Relaxed surfaces of V5W4S (Cmcm)

Miller indices refer to the conventional cell with roughly a = 3.1 Å, b = 29.9 Å, c = 6.2 Å. A slab's termination, or an adsorbate's site, needn't be the most stable one. Unless it was free, the lattice is the bulk crystal's, which may come from another functional.

A (010) slab (8 S, 40 V and 32 W atoms), relaxed in r2SCAN:
80
Lattice="6.166 0 0 0 12.3575 0 0 0 30.5427" pbc="T T F"
S 4.624 1.405 8.219
S 4.624 4.635 8.231
S 4.624 7.865 8.219
S 1.541 10.813 8.228
V 3.096 3.059 9.212
V 6.152 3.059 9.212
V 3.097 6.21 9.212
V 6.152 6.21 9.212
V 0.023 9.285 9.221
V 3.06 9.285 9.221
V 0.023 12.342 9.221
V 3.06 12.342 9.221
V 1.541 1.544 10.577
V 1.541 4.634 10.566
V 1.541 7.725 10.577
V 4.624 10.813 10.597
V 4.624 1.549 10.656
V 4.624 4.634 10.651
V 4.624 7.72 10.656
V 1.541 10.813 10.67
W 0 0.001 12.145
W 3.083 0.001 12.145
W 0.002 3.091 12.141
W 3.081 3.091 12.141
W 0.002 6.177 12.141
W 3.081 6.177 12.141
W 0 9.268 12.145
W 3.083 9.268 12.145
W 1.541 1.547 13.731
W 4.624 1.546 13.748
W 1.541 4.634 13.728
W 4.624 4.634 13.746
W 1.541 7.721 13.731
W 4.624 7.723 13.748
W 1.541 10.813 13.747
W 4.624 10.813 13.739
V 0 0.002 15.271
V 3.083 0.002 15.271
V 0 3.09 15.271
V 3.083 3.09 15.271
V 0 6.178 15.271
V 3.083 6.178 15.271
V 0 9.266 15.271
V 3.083 9.266 15.271
W 1.541 1.546 16.795
W 4.624 1.547 16.812
W 1.541 4.634 16.796
W 4.624 4.634 16.815
W 1.541 7.722 16.795
W 4.624 7.721 16.811
W 1.541 10.813 16.804
W 4.624 10.813 16.796
W 0 0 18.397
W 3.083 0 18.397
W 3.085 3.091 18.401
W 6.164 3.091 18.401
W 3.085 6.177 18.401
W 6.164 6.177 18.401
W 0 9.267 18.397
W 3.083 9.267 18.397
V 1.541 1.548 19.887
V 1.541 4.634 19.892
V 1.541 7.72 19.887
V 1.541 10.813 19.945
V 4.624 10.813 19.873
V 4.624 1.544 19.965
V 4.624 4.634 19.976
V 4.624 7.724 19.965
V 0.014 3.058 21.331
V 3.069 3.058 21.331
V 0.013 6.209 21.331
V 3.07 6.209 21.331
V 3.106 9.284 21.322
V 6.143 9.284 21.322
V 3.106 12.341 21.322
V 6.143 12.341 21.322
S 1.541 1.403 22.323
S 1.541 4.634 22.312
S 1.541 7.864 22.323
S 4.624 10.812 22.315
